Relaxed point defects in SnCa3Te4 (Pm-3m)

Each is one defect in a periodic cell, named by the atoms that it adds and removes. Nearby atoms may have rearranged, and its site needn't be the most stable one. Unless it was free, the lattice is the bulk crystal's, which may come from another functional.

One Ca vacancy (Ca23Sn8Te32), relaxed in r2SCAN:
63
Lattice="12.7625 0 0 0 12.7625 0 12.7625 12.7625 12.7625" pbc="T T T"
Te 3.194 0.014 0.014
Te 9.568 0.014 0.014
Te 3.194 6.406 0.013
Te 9.568 6.406 0.013
Ca 3.18 9.594 0.04
Te 6.381 9.624 0.012
Ca 9.582 9.594 0.04
Te 12.762 9.637 0.011
Ca 3.15 3.214 0.086
Ca 9.612 3.214 0.086
Te 3.264 3.216 3.216
Ca 6.381 3.209 3.209
Te 9.498 3.216 3.216
Te 6.381 6.417 3.235
Ca 9.611 6.351 3.211
Te 12.762 6.431 3.204
Ca 15.914 6.351 3.211
Ca 6.381 9.591 3.215
Te 9.554 9.597 3.215
Ca 12.762 9.597 3.227
Te 15.971 9.597 3.215
Te 6.381 12.757 3.233
Ca 9.612 12.848 3.214
Te 12.762 12.759 3.213
Ca 15.913 12.848 3.214
Sn 12.762 6.125 6.125
Sn 12.762 12.657 6.121
Sn 6.381 6.203 6.203
Sn 6.381 12.617 6.197
Te 9.568 6.403 6.403
Te 15.957 6.403 6.403
Ca 9.586 9.592 6.394
Te 12.762 9.635 6.416
Ca 15.939 9.592 6.394
Te 19.144 9.623 6.405
Te 9.568 12.776 6.406
Te 15.957 12.776 6.406
Ca 9.611 15.974 6.351
Te 12.762 15.967 6.431
Ca 15.914 15.974 6.351
Te 19.144 15.997 6.417
Ca 12.762 9.596 9.596
Te 15.96 9.597 9.597
Ca 19.144 9.595 9.595
Te 22.328 9.597 9.597
Te 12.762 12.774 9.637
Ca 15.943 12.803 9.594
Te 19.144 12.775 9.624
Ca 22.345 12.803 9.594
Ca 12.762 15.989 9.597
Te 15.971 15.978 9.597
Ca 19.144 15.978 9.591
Te 22.317 15.978 9.597
Te 12.762 19.178 9.635
Ca 15.939 19.156 9.592
Te 19.144 19.168 9.623
Ca 22.348 19.156 9.592
Sn 12.762 12.633 12.633
Sn 19.144 12.612 12.612
Sn 19.144 18.959 12.617
Sn 12.762 18.884 12.657
Te 12.762 15.975 12.759
Te 19.144 15.995 12.757
